Relaxed point defects in MgZnO2 (I-42d)

Each is one defect in a periodic cell, named by the atoms that it adds and removes. Nearby atoms may have rearranged, and its site needn't be the most stable one. Unless it was free, the lattice is the bulk crystal's, which may come from another functional.

O in place of one Zn atom (Mg20O41Zn19, charge +2), loosely relaxed in r2SCAN:
80
Lattice="-9.0817 4.5409 0 -4.5409 -9.0817 0 4.5409 0 9.1596" pbc="T T T"
Zn -6.794 -6.814 0.004
Mg -4.543 -4.56 0.015
Mg -9.075 -4.538 0.016
Zn -6.828 -2.268 0.024
Mg -9.082 0.02 0.008
Mg -4.563 0.008 0.005
Zn -6.828 2.29 0.001
O -12.466 -3.409 1.073
O -1.141 -1.14 1.066
O -10.212 -5.674 1.18
O -5.645 -5.72 1.186
O -7.948 -3.427 1.174
O -3.428 -3.41 1.156
O -10.192 -1.134 1.155
O -5.676 -1.118 1.162
O -3.414 1.136 1.172
O -7.983 1.183 1.174
Mg -4.413 -6.797 2.219
Zn -11.249 -4.398 2.192
Mg -0.122 -2.291 2.226
Zn -2.375 -0.153 2.167
Zn -6.792 -4.554 2.313
Zn -2.269 -4.542 2.288
Mg -9.05 -2.254 2.3
Mg -4.574 -2.283 2.29
Zn -6.827 0.02 2.296
Mg -4.541 2.269 2.318
O -3.389 -5.713 3.439
O -10.182 -3.403 3.449
O -1.152 -3.375 3.442
O -3.437 -1.137 3.436
O 0.876 -0.879 3.403
O -0.87 0.865 3.397
O -7.872 -5.768 3.455
O -5.671 -3.402 3.454
O -7.94 -1.135 3.451
O -5.754 1.227 3.455
O -0.004 -0.004 4.208
Mg -2.226 -6.799 4.587
Zn -9.029 -4.574 4.588
Zn -4.536 -4.559 4.579
Zn 0 -4.533 4.581
Mg -6.806 -2.267 4.589
Mg -2.321 -2.285 4.578
Zn -4.593 0.029 4.576
Mg -2.222 2.218 4.63
Mg -6.86 2.316 4.638
O -5.664 -5.707 5.723
O -1.132 -5.655 5.731
O -7.92 -3.413 5.724
O -3.419 -3.423 5.734
O 1.122 -3.376 5.737
O -5.693 -1.125 5.726
O -3.381 1.114 5.705
O -5.705 3.425 5.716
O -3.281 -7.799 5.866
O -1.287 -1.282 5.871
Zn -4.536 2.27 6.85
Zn -4.535 -6.81 6.909
Mg -6.788 -4.545 6.856
Mg -2.276 -4.546 6.872
Zn -9.076 -2.274 6.862
Zn -4.542 -2.259 6.871
Zn -0.04 -2.285 6.907
Mg -6.822 0.005 6.858
Mg -2.291 0.018 6.908
Mg 2.273 -0.011 6.9
O -1.133 -7.953 8.019
O -3.399 -5.663 8.047
O 1.133 -5.649 8.011
O -5.654 -3.436 8.011
O -3.415 -1.125 8.042
O 1.103 -1.122 8.018
O -5.67 1.118 7.996
O -1.145 1.142 8.035
O -3.395 3.416 7.983
O -1.159 -3.438 8.055
Mg -9.066 -4.547 9.113
Zn 2.23 -2.313 9.104
Zn -6.767 -2.239 9.096

O in place of one Zn atom (Mg20O41Zn19, charge -2), loosely relaxed in r2SCAN:
80
Lattice="-9.0817 4.5409 0 -4.5409 -9.0817 0 4.5409 0 9.1596" pbc="T T T"
Mg -4.511 -4.595 0.015
Zn -11.326 -2.263 -0.001
Zn -6.786 2.281 0.01
Mg -4.522 -9.063 0.052
Zn -2.238 -2.271 0.053
O -10.152 -5.653 1.099
O -5.65 -5.676 1.129
O -12.466 -3.369 1.14
O -7.953 -3.39 1.131
O -3.422 -3.423 1.139
O -10.181 -1.115 1.14
O -5.676 -1.135 1.093
O -7.97 1.142 1.124
O -3.471 1.14 1.076
O -1.107 -1.135 1.157
Mg -4.594 -2.299 2.24
Mg -4.55 -6.836 2.308
Zn -6.836 -4.596 2.273
Zn -11.331 -4.524 2.31
Zn -2.261 -4.535 2.301
Mg -9.048 -2.244 2.273
Mg 0.039 -2.215 2.328
Zn -6.786 0.045 2.26
Zn -2.288 0.017 2.304
Mg -4.532 2.278 2.268
O -1.333 1.321 3.252
O -7.735 3.269 3.288
O -3.399 -5.684 3.412
O -5.713 -3.408 3.402
O -1.12 -3.376 3.418
O -10.178 -3.327 3.42
O -3.484 -1.191 3.362
O -7.911 -1.127 3.411
O -5.634 1.137 3.422
O -7.998 -5.666 3.45
Mg -2.264 -2.212 4.527
Mg -2.266 -6.795 4.579
Zn -4.579 -4.578 4.551
Zn -9.104 -4.506 4.582
Mg -6.807 -2.273 4.558
Zn -9.042 0.044 4.553
Zn -4.516 -0.01 4.556
Mg -2.29 2.237 4.581
Mg -6.764 2.305 4.569
O -1.254 -0.555 5.117
O -5.74 -5.666 5.725
O -1.09 -5.622 5.693
O -7.927 -3.378 5.728
O -3.422 -3.437 5.651
O -5.674 -1.163 5.698
O -7.834 1.111 5.718
O -3.475 1.169 5.748
O -5.675 3.436 5.755
O -3.206 -7.762 5.881
O -1.385 -1.658 6.218
Zn -4.523 -6.818 6.825
Mg -2.254 -4.517 6.822
Zn -4.503 -2.29 6.83
Mg -2.263 0.019 6.793
Zn -0.023 -6.799 6.87
Mg -6.822 -4.528 6.872
Mg -6.747 -0.034 6.86
Mg 2.277 0.041 6.875
Zn -4.549 2.312 6.909
Zn 0.193 -2.411 6.996
O -3.387 -5.598 8.005
O -5.668 -3.407 7.996
O -7.911 -1.117 7.998
O -3.443 -1.103 8.003
O 1.191 -1.119 8.048
O -5.684 1.121 8.027
O -1.162 1.128 7.983
O -3.4 3.453 8.045
O -1.087 -7.956 8.056
O -1.106 -3.498 8.065
Zn -2.288 -6.795 9.14
Mg -4.521 -4.516 9.136
Zn -2.274 -2.275 9.095
Mg -0.021 0.005 9.106
Mg -4.531 0.018 9.154

O in place of one Zn atom (Mg20O41Zn19, charge -4), loosely relaxed in r2SCAN:
80
Lattice="-9.0817 4.5409 0 -4.5409 -9.0817 0 4.5409 0 9.1596" pbc="T T T"
Zn -6.847 -6.846 0.007
Zn -6.79 -2.287 0.01
Mg -9.045 -4.52 0.06
Mg -9.037 0.073 0.052
Zn -6.696 2.332 0.18
Mg 0.002 0.001 0.312
O -1.257 -1.457 0.872
O -12.277 -3.212 1.028
O -3.458 1.021 0.975
O -5.695 -5.698 1.131
O -9.993 -5.706 1.221
O -3.513 -3.515 1.158
O -7.934 -3.375 1.187
O -10.128 -1.054 1.187
O -5.677 -1.146 1.169
O -7.928 1.166 1.174
Zn -2.147 -0.06 2.241
Zn -6.814 -4.615 2.338
Zn -2.318 -4.585 2.325
Mg -9.075 -2.256 2.32
Mg -4.549 -2.294 2.277
Zn -6.747 0.139 2.347
Mg -4.732 -7.071 2.376
Zn -11.535 -4.53 2.386
Mg 0.012 -2.022 2.362
O -0.168 0.036 2.415
Mg -4.203 2.209 2.395
O -2.056 1.704 3.124
O -7.459 2.97 3.313
O -3.526 -5.753 3.435
O -5.68 -3.394 3.444
O -1.124 -3.406 3.405
O -3.363 -1.245 3.393
O -7.891 -1.144 3.441
O -10.288 -3.268 3.465
O -5.426 1.046 3.491
O -8.113 -5.381 3.593
Zn -9.044 0.035 4.534
Mg -2.36 -6.786 4.624
Zn -4.613 -4.596 4.587
Mg -6.804 -2.295 4.587
Mg -2.246 -2.312 4.554
Zn -4.339 -0.075 4.617
Mg -7.043 -6.608 4.735
Zn -9.271 -4.373 4.705
Mg -6.561 2.168 4.673
O -1.122 -5.639 5.708
O -3.395 -3.479 5.68
O -5.622 -1.2 5.699
O -7.854 1.083 5.72
O -5.767 -5.615 5.834
O -7.928 -3.338 5.815
O -1.351 -1.282 5.847
O -3.438 1.177 5.867
O -5.643 3.416 5.896
O -3.247 -7.789 5.957
Zn -0.038 -2.3 6.739
Mg -6.767 -0.083 6.811
Zn -4.558 -6.813 6.914
Zn -0.068 -6.809 6.939
Mg -2.268 -4.552 6.863
Zn -4.429 -2.274 6.856
Mg -2.26 0.005 6.887
Mg -6.839 -4.461 7.01
Mg 2.248 -0.002 6.978
Zn -4.51 2.331 7.101
O -3.393 -5.603 8.043
O -1.139 -3.468 8.027
O -5.567 -3.38 8.016
O 1.038 -1.202 7.952
O -7.935 -1.083 7.972
O -5.673 0.997 7.959
O -1.181 1.134 8.042
O -1.07 -8.002 8.121
O -3.404 -1.107 8.07
O -3.356 3.479 8.186
Zn 2.108 -2.463 9.027
Zn -6.679 -2.137 9.103
Mg -0.063 -0.067 9.104
Mg -0.038 -4.626 9.158

O in place of one Zn atom (Mg20O41Zn19, charge +1, atomic moments summing to 0.9 μB), loosely relaxed in r2SCAN:
80
Lattice="-9.0817 4.5409 0 -4.5409 -9.0817 0 4.5409 0 9.1596" pbc="T T T"
Zn -6.796 -6.81 -0.001
Mg -4.544 -4.563 0.015
Mg -9.072 -4.534 0.015
Zn -6.827 -2.27 0.018
Mg -9.091 0.016 0.012
Mg -4.563 0.004 0.005
Zn -6.83 2.289 0.005
O -12.461 -3.401 1.072
O -1.141 -1.146 1.067
O -10.21 -5.671 1.177
O -5.637 -5.723 1.188
O -7.959 -3.421 1.181
O -3.43 -3.414 1.158
O -10.196 -1.134 1.158
O -5.675 -1.118 1.168
O -3.418 1.135 1.168
O -7.99 1.181 1.177
Mg -4.411 -6.8 2.227
Zn -11.253 -4.399 2.202
Mg -0.121 -2.285 2.235
Zn -2.362 -0.138 2.177
Zn -6.793 -4.555 2.303
Zn -2.27 -4.542 2.297
Mg -9.056 -2.252 2.304
Mg -4.571 -2.286 2.293
Zn -6.831 0.019 2.297
Mg -4.541 2.27 2.311
O 0.909 -0.895 3.347
O -0.897 0.888 3.343
O -3.383 -5.715 3.444
O -1.156 -3.37 3.445
O -3.438 -1.139 3.436
O -7.87 -5.775 3.453
O -10.178 -3.398 3.457
O -5.677 -3.402 3.451
O -7.943 -1.133 3.453
O -5.753 1.232 3.451
O 0.001 0 4.147
Mg -2.235 -6.806 4.601
Zn -9.025 -4.577 4.584
Zn -4.536 -4.56 4.582
Zn -0.006 -4.525 4.588
Mg -6.808 -2.271 4.587
Mg -2.312 -2.276 4.593
Zn -4.595 0.027 4.573
Mg -2.208 2.194 4.612
Mg -6.873 2.341 4.617
O -5.678 -5.716 5.712
O -1.129 -5.655 5.735
O -7.918 -3.417 5.725
O -3.413 -3.43 5.732
O 1.132 -3.363 5.722
O -5.697 -1.127 5.722
O -3.382 1.112 5.703
O -5.703 3.423 5.713
O -3.267 -7.8 5.893
O -1.298 -1.278 5.894
Mg -6.825 0.015 6.847
Zn -4.537 2.267 6.845
Zn -4.543 -6.807 6.917
Mg -6.788 -4.557 6.852
Mg -2.274 -4.545 6.881
Zn -9.076 -2.274 6.865
Zn -4.537 -2.264 6.869
Zn -0.03 -2.283 6.916
Mg -2.298 0.012 6.919
Mg 2.28 -0.011 6.91
O -1.119 -7.956 8.028
O 1.138 -5.643 8.006
O -5.659 -3.443 8.005
O 1.116 -1.117 8.031
O -5.671 1.115 7.993
O -1.156 1.137 8.049
O -3.4 3.413 7.987
O -3.4 -5.653 8.057
O -1.153 -3.447 8.066
O -3.432 -1.12 8.052
Mg -9.062 -4.547 9.124
Zn 2.23 -2.317 9.11
Zn -6.765 -2.239 9.094

O in place of one Zn atom (Mg20O41Zn19, charge -1, atomic moments summing to 0.9 μB), loosely relaxed in r2SCAN:
80
Lattice="-9.0817 4.5409 0 -4.5409 -9.0817 0 4.5409 0 9.1596" pbc="T T T"
Zn -6.82 -6.802 -0.001
Mg -4.544 -4.56 0.001
Mg -9.078 -4.51 0.005
Zn -11.359 -2.273 -0.001
Zn -2.261 -2.275 0.007
Mg 0.009 -0.003 0.045
Zn -6.798 2.291 0.048
O -5.655 -5.662 1.143
O -10.17 -5.647 1.138
O -3.431 -3.412 1.131
O -1.132 -1.153 1.145
O -10.192 -1.139 1.13
O -5.666 -1.128 1.12
O -7.976 1.12 1.127
O -3.461 1.147 1.111
O -3.408 -7.929 1.151
O -7.957 -3.383 1.15
Mg -4.556 -6.835 2.312
Zn -6.822 -4.559 2.292
Zn -2.285 -4.569 2.273
Zn -11.349 -4.521 2.322
Mg -9.07 -2.251 2.293
Mg -4.574 -2.286 2.262
Mg -0.001 -2.255 2.312
Zn -6.801 0.03 2.285
Zn -2.291 0.003 2.287
Mg -4.535 2.283 2.294
O -1.322 1.28 3.297
O -7.781 3.255 3.289
O -3.413 -5.69 3.426
O -5.687 -3.394 3.43
O -1.131 -3.438 3.4
O -10.203 -3.343 3.436
O -3.454 -1.179 3.402
O -7.919 -1.146 3.429
O -5.646 1.14 3.442
O -7.982 -5.654 3.453
Mg -2.282 -2.297 4.474
Mg -6.82 -6.795 4.585
Mg -2.289 -6.811 4.596
Zn -4.555 -4.561 4.575
Zn -9.106 -4.506 4.59
Mg -6.809 -2.277 4.579
Zn -9.061 0.001 4.564
Zn -4.527 -0.008 4.569
Mg -6.786 2.294 4.581
O -0.714 -0.73 4.679
O -5.719 -5.649 5.74
O -1.115 -5.644 5.712
O -7.931 -3.387 5.739
O -3.381 -3.409 5.688
O -5.682 -1.146 5.717
O -7.897 1.132 5.72
O -3.399 1.139 5.731
O -5.681 3.419 5.751
O -3.245 -7.781 5.893
O -1.293 -1.326 5.899
Mg -2.27 -4.546 6.846
Zn -4.519 -2.283 6.844
Zn -4.512 -6.79 6.859
Zn -0.026 -6.808 6.879
Mg -6.824 -4.528 6.887
Zn 0.108 -2.36 6.949
Mg -6.791 -0.021 6.86
Mg 2.273 0.035 6.878
Mg -2.298 0.075 6.911
Zn -4.537 2.295 6.881
O -3.389 -5.596 8.048
O 1.143 -5.648 8.01
O -5.67 -3.403 8.006
O -1.134 -3.431 8.015
O -3.402 -1.116 8
O 1.141 -1.118 8.021
O -5.676 1.113 8.005
O -1.146 1.148 8.022
O -3.403 3.429 8.041
O -1.099 -7.965 8.062
Mg -0.008 0.015 9.14
Zn -2.274 -2.271 9.153
Mg -4.544 -0.004 9.151

O in place of one Zn atom (Mg20O41Zn19, charge -3, atomic moments summing to 0.9 μB), loosely relaxed in r2SCAN:
80
Lattice="-9.0817 4.5409 0 -4.5409 -9.0817 0 4.5409 0 9.1596" pbc="T T T"
Zn -6.834 -6.833 0.022
Mg -4.542 -4.604 0.023
Mg -9.029 -4.516 0.025
Zn -6.785 -2.289 0.001
Zn -11.314 -2.233 0.007
Mg -9.075 0.033 0.057
Mg 0.004 0 0.079
Zn -6.759 2.292 0.118
O -1.194 -1.248 0.974
O -3.473 1.066 1.021
O -10.058 -5.684 1.146
O -5.635 -5.721 1.141
O -12.414 -3.368 1.09
O -3.456 -3.463 1.164
O -7.924 -3.394 1.181
O -10.18 -1.116 1.182
O -5.674 -1.136 1.159
O -7.988 1.17 1.173
Zn -6.793 -4.641 2.311
Zn -2.304 -4.577 2.335
Zn -11.341 -4.532 2.309
Mg -9.045 -2.253 2.308
Mg -4.557 -2.29 2.283
Zn -2.178 -0.04 2.287
Zn -6.786 0.104 2.307
Mg -4.369 2.238 2.336
Mg -4.634 -7.085 2.431
Mg -0.013 -2.028 2.398
O -0.227 0.013 3.052
O -1.892 1.661 3.115
O -7.467 3.055 3.224
O -3.474 -5.751 3.432
O -5.684 -3.408 3.437
O -1.126 -3.384 3.408
O -10.239 -3.285 3.446
O -3.384 -1.228 3.407
O -7.896 -1.135 3.439
O -8.094 -5.486 3.535
O -5.51 1.069 3.469
Zn -9.045 0.046 4.539
Mg -2.321 -6.798 4.617
Zn -4.585 -4.602 4.576
Mg -6.794 -2.282 4.581
Mg -2.247 -2.286 4.579
Zn -4.413 -0.064 4.595
Mg -6.641 2.207 4.64
Mg -6.996 -6.669 4.706
Zn -9.211 -4.417 4.665
O -1.11 -5.626 5.695
O -3.409 -3.47 5.693
O -5.643 -1.18 5.721
O -7.859 1.104 5.727
O -5.752 -5.634 5.797
O -7.923 -3.355 5.778
O -3.437 1.148 5.825
O -5.664 3.42 5.84
O -3.256 -7.775 5.925
O -1.348 -1.316 5.911
Zn -0.018 -2.295 6.805
Zn -4.55 -6.812 6.904
Zn -0.044 -6.786 6.896
Mg -6.817 -4.481 6.95
Mg -2.254 -4.543 6.86
Zn -4.463 -2.286 6.869
Mg -6.774 -0.054 6.851
Mg -2.274 -0.009 6.895
Mg 2.234 0.015 6.922
Zn -4.533 2.299 7.004
O -3.378 -5.608 8.038
O -5.62 -3.391 8.037
O 1.091 -1.174 7.99
O -7.924 -1.11 8.005
O -5.681 1.054 8.009
O -1.182 1.132 8.037
O -1.093 -7.969 8.055
O -1.122 -3.477 8.052
O -3.429 -1.118 8.081
O -3.366 3.448 8.089
Zn 2.19 -2.359 9.11
Mg -0.045 -0.042 9.111

Mg in place of one O atom (Mg21O39Zn20, charge +2), loosely relaxed in r2SCAN:
80
Lattice="-9.0817 4.5409 0 -4.5409 -9.0817 0 4.5409 0 9.1596" pbc="T T T"
Mg -8.897 -4.523 0.008
Mg -4.619 -4.523 0.011
Zn -2.387 -2.372 0.025
Zn -6.801 -2.213 0.018
Mg -9.063 0.043 0.025
Zn -6.748 2.04 0.005
Zn -11.404 -1.994 0.126
Mg -11.509 -4.444 0.179
O -5.676 -5.709 1.144
O -10.245 -5.61 1.081
O -3.453 1.158 1.136
O -7.92 -3.369 1.185
O -3.492 -3.443 1.18
O -1.22 -1.215 1.19
O -5.645 -1.096 1.152
O -10.161 -1.047 1.207
O -7.962 1.163 1.184
Mg -4.551 -6.803 2.298
Zn -6.783 -4.537 2.326
Mg -4.573 -2.26 2.313
Mg -0.016 -2.257 2.335
Mg -9.046 -2.23 2.319
Zn -6.789 0.011 2.326
Zn -2.346 -0.006 2.298
Mg -4.563 2.303 2.276
Zn -2.288 -4.485 2.354
Zn -11.396 -4.411 2.624
O -7.962 -5.684 3.425
O -3.416 -5.692 3.426
O -1.147 1.13 3.378
O -5.66 1.187 3.444
O -5.689 -3.373 3.468
O -1.147 -3.365 3.479
O -10.153 -3.315 3.531
O -3.437 -1.155 3.459
O 1.137 -1.16 3.495
O -7.93 -1.107 3.458
Mg -2.273 2.248 4.53
Mg -2.262 -6.725 4.615
Zn -9.023 -4.527 4.611
Zn -4.541 -4.532 4.572
Zn 0.02 -4.5 4.598
Mg -2.309 -2.271 4.607
Mg -6.804 -2.221 4.592
Zn -4.552 0 4.586
Zn -0.081 -0.001 4.582
Mg -6.788 2.258 4.616
O -3.439 -7.908 5.636
O -5.702 -5.701 5.678
O -1.13 -5.626 5.745
O -7.92 -3.354 5.736
O -1.164 -1.152 5.735
O -3.364 1.135 5.722
O -3.44 -3.401 5.765
O -5.692 -1.118 5.773
O -7.908 1.159 5.754
O -5.66 3.426 5.752
Mg -6.788 -4.532 6.725
Mg 2.175 0.034 6.742
Zn -4.535 -6.786 6.835
Zn -4.535 2.213 6.807
Zn -0.004 -6.783 6.873
Mg -2.254 -4.505 6.863
Zn -4.573 -2.268 6.91
Zn 0.004 -2.265 6.873
Mg -6.808 0.032 6.887
Mg -2.282 -0.037 6.861
O -1.227 -7.944 7.916
O -3.381 -5.662 7.978
O 1.115 -5.605 8.038
O -1.158 -3.378 8.027
O -3.441 -1.107 8.036
O 1.196 -1.107 8.002
O -1.094 1.077 7.964
O -5.655 1.168 8.038
O -5.757 -3.487 8.123
O -3.371 3.493 8.084
Mg 4.033 -0.333 8.849
Mg 0.036 -0.02 9.147
Zn -2.287 -6.821 9.153

Mg in place of one O atom (Mg21O39Zn20, charge +4), loosely relaxed in r2SCAN:
80
Lattice="-9.0817 4.5409 0 -4.5409 -9.0817 0 4.5409 0 9.1596" pbc="T T T"
Mg -8.964 -4.521 0.025
Mg -4.633 -4.522 0.006
Zn -6.793 -2.214 0.026
Mg -9.03 0.092 0.043
Zn -2.413 -2.418 0.115
Mg -11.689 -4.57 0.259
O -5.75 -5.659 1.113
O -5.634 -1.093 1.147
O -3.425 1.142 1.123
O -10.312 -5.594 1.166
O -3.521 -3.47 1.21
O -7.97 -3.341 1.155
O -1.125 -1.18 1.165
O -10.173 -1.054 1.178
O -7.922 1.164 1.208
Zn -6.856 -4.468 2.309
Mg -4.588 -2.262 2.327
Mg 0.004 -2.271 2.331
Mg -9.024 -2.185 2.311
Zn -6.76 -0.001 2.347
Zn -2.311 -0.031 2.266
Mg -4.511 2.237 2.278
Zn -2.28 -4.483 2.35
Mg -4.809 -6.545 2.493
Zn -10.994 -4.767 2.857
O -7.986 -5.672 3.426
O -3.422 -5.654 3.426
O -3.414 -1.166 3.446
O -1.179 1.14 3.389
O -5.719 -3.37 3.469
O -1.128 -3.376 3.455
O -10.132 -3.287 3.508
O -7.923 -1.094 3.472
O 1.151 -1.147 3.479
O -5.654 1.204 3.467
Mg -2.269 -6.7 4.584
Zn -4.563 -4.479 4.598
Zn 0.004 -4.511 4.607
Mg -2.26 -2.271 4.587
Mg -6.816 -2.216 4.61
Zn -4.542 -0.02 4.551
Zn -0.086 0.022 4.568
Mg -2.309 2.25 4.562
Zn -8.979 -4.517 4.669
Mg -6.809 2.221 4.656
O -3.457 -7.865 5.592
O -5.727 -5.674 5.678
O -1.149 -5.629 5.75
O -1.123 -1.153 5.731
O -3.345 1.077 5.712
O -3.417 -3.386 5.76
O 1.136 -3.377 5.762
O -7.912 -3.348 5.768
O -5.705 -1.095 5.786
O -5.663 3.432 5.783
Mg 2.139 0.102 6.693
Zn -4.533 2.119 6.737
Zn -4.539 -6.756 6.816
Mg -6.825 -4.553 6.776
Zn -4.431 -2.131 6.781
Zn -0.028 -6.782 6.868
Mg -2.256 -4.501 6.884
Zn 0.023 -2.247 6.905
Mg -2.227 -0.041 6.863
Mg -6.829 0.082 6.872
O -1.191 -7.966 7.923
O -3.421 -5.641 7.993
O 1.104 -5.596 8.024
O -1.15 -3.356 8.028
O -3.432 -1.076 8.047
O 1.316 -1.099 8.023
O -1.046 1.076 7.963
O -5.663 1.201 8.059
O -3.421 3.421 8.086
O -5.944 -3.553 8.285
Mg 3.787 -0.627 8.551
Zn -6.543 -1.838 8.913
Zn -2.291 -6.841 9.112
Mg 0.075 -0.04 9.146
Zn -2.207 1.982 9.132

Mg in place of one O atom (Mg21O39Zn20, charge +3, atomic moments summing to 0.4 μB), loosely relaxed in r2SCAN:
80
Lattice="-9.0817 4.5409 0 -4.5409 -9.0817 0 4.5409 0 9.1596" pbc="T T T"
Mg -8.922 -4.516 0.017
Mg -4.63 -4.53 0.004
Zn -6.797 -2.215 0.02
Mg -9.025 0.082 0.034
Zn -2.411 -2.403 0.059
Mg -11.606 -4.402 0.243
O -5.703 -5.7 1.13
O -10.289 -5.557 1.14
O -3.45 1.155 1.128
O -3.508 -3.468 1.19
O -7.935 -3.36 1.176
O -1.202 -1.217 1.184
O -5.643 -1.096 1.151
O -10.142 -1.042 1.198
O -7.933 1.183 1.197
Mg -4.638 -6.735 2.349
Zn -6.808 -4.521 2.316
Mg -4.581 -2.266 2.316
Mg -0.021 -2.27 2.336
Mg -9.021 -2.211 2.321
Zn -6.777 0.009 2.334
Zn -2.338 -0.014 2.282
Mg -4.54 2.275 2.28
Zn -2.291 -4.493 2.353
Zn -11.162 -4.653 2.777
O -7.974 -5.68 3.426
O -3.423 -5.693 3.414
O -1.162 1.127 3.381
O -5.703 -3.377 3.465
O -1.151 -3.378 3.472
O -10.135 -3.303 3.523
O -3.431 -1.16 3.452
O 1.127 -1.181 3.509
O -7.923 -1.097 3.471
O -5.656 1.194 3.456
Mg -2.282 2.251 4.537
Mg -2.272 -6.722 4.596
Zn -8.992 -4.525 4.644
Zn -4.554 -4.528 4.57
Zn 0.004 -4.508 4.605
Mg -2.301 -2.276 4.603
Mg -6.802 -2.22 4.601
Zn -4.542 -0.008 4.576
Zn -0.101 -0.002 4.58
Mg -6.798 2.227 4.644
O -3.457 -7.897 5.609
O -5.714 -5.692 5.68
O -1.147 -5.636 5.745
O -1.161 -1.158 5.743
O -3.354 1.121 5.722
O -7.91 -3.352 5.754
O -3.443 -3.407 5.761
O 1.148 -3.383 5.761
O -5.692 -1.109 5.782
O -5.664 3.432 5.764
Mg 2.147 0.06 6.715
Zn -4.538 -6.776 6.824
Mg -6.792 -4.536 6.753
Zn -4.526 2.189 6.774
Zn -0.02 -6.791 6.864
Mg -2.263 -4.51 6.871
Zn 0.007 -2.258 6.891
Zn -4.525 -2.235 6.868
Mg -2.265 -0.034 6.87
Mg -6.81 0.065 6.868
O -1.221 -7.954 7.911
O -3.406 -5.657 7.99
O 1.107 -5.594 8.01
O -1.16 -3.374 8.025
O -3.443 -1.1 8.04
O 1.239 -1.102 8.014
O -1.087 1.095 7.974
O -5.648 1.188 8.044
O -3.378 3.504 8.11
O -5.807 -3.477 8.174
Mg 3.905 -0.483 8.706
Zn -6.634 -1.858 9.033
Zn -2.29 -6.834 9.136
Mg 0.041 -0.023 9.146
Zn -2.21 2.066 9.152

Zn in place of one O atom (Mg20O39Zn21, charge +2), relaxed in r2SCAN:
80
Lattice="-9.0817 4.5409 0 -4.5409 -9.0817 0 4.5409 0 9.1596" pbc="T T T"
Mg -8.944 -4.519 0.004
Mg -4.609 -4.519 -0.001
Zn -2.379 -2.353 0.009
Zn -6.803 -2.221 0.017
Mg -9.047 0.057 0.02
Zn -6.774 2.127 0.006
Zn -11.65 -4.252 0.349
O -5.663 -5.714 1.13
O -10.241 -5.593 1.112
O -3.45 1.154 1.135
O -7.929 -3.38 1.174
O -3.479 -3.444 1.17
O -1.221 -1.209 1.183
O -10.154 -1.06 1.187
O -5.649 -1.104 1.155
O -7.954 1.171 1.186
Mg -4.57 -6.799 2.302
Zn -6.785 -4.54 2.306
Zn -2.286 -4.503 2.337
Mg -4.567 -2.267 2.306
Mg -0.025 -2.266 2.326
Mg -9.045 -2.24 2.312
Zn -6.789 0.011 2.321
Zn -2.346 -0.009 2.297
Mg -4.546 2.289 2.282
Zn -11.286 -4.57 2.652
O -7.953 -5.685 3.424
O -3.411 -5.717 3.411
O -1.141 1.126 3.382
O -5.663 1.19 3.445
O -5.683 -3.388 3.456
O -1.152 -3.38 3.467
O -10.157 -3.334 3.516
O -3.438 -1.155 3.456
O 1.119 -1.186 3.508
O -7.93 -1.119 3.455
Mg -2.266 2.255 4.542
Mg -2.27 -6.756 4.608
Zn -9.012 -4.532 4.624
Zn -4.543 -4.549 4.568
Zn 0.002 -4.525 4.593
Mg -2.305 -2.276 4.595
Mg -6.799 -2.238 4.588
Zn -4.547 0.007 4.584
Zn -0.073 -0.007 4.593
Mg -6.802 2.239 4.628
O -3.436 -7.924 5.656
O -5.7 -5.697 5.694
O -1.146 -5.649 5.74
O -7.906 -3.37 5.747
O -3.432 -3.411 5.747
O 1.143 -3.389 5.748
O -1.184 -1.143 5.733
O -3.369 1.146 5.726
O -5.668 3.421 5.744
O -5.692 -1.116 5.76
Zn -4.542 -6.801 6.849
Mg -6.778 -4.535 6.785
Mg 2.183 0.017 6.772
Zn -4.543 2.226 6.816
Zn -0.01 -6.801 6.864
Mg -2.266 -4.521 6.863
Zn -0.023 -2.262 6.869
Zn -4.536 -2.247 6.871
Mg -6.811 0.045 6.862
Mg -2.281 -0.014 6.871
O -1.227 -7.947 7.93
O -3.401 -5.659 7.989
O 1.105 -5.592 8
O -1.17 -3.389 8.021
O -3.435 -1.103 8.031
O 1.159 -1.115 8
O -1.116 1.101 7.992
O -5.658 1.159 8.03
O -5.731 -3.461 8.107
O -3.351 3.508 8.103
Mg 4.121 -0.248 8.93
Zn -2.299 -6.814 9.148
Zn -6.742 -1.952 9.114
Mg 0.017 -0.014 9.15
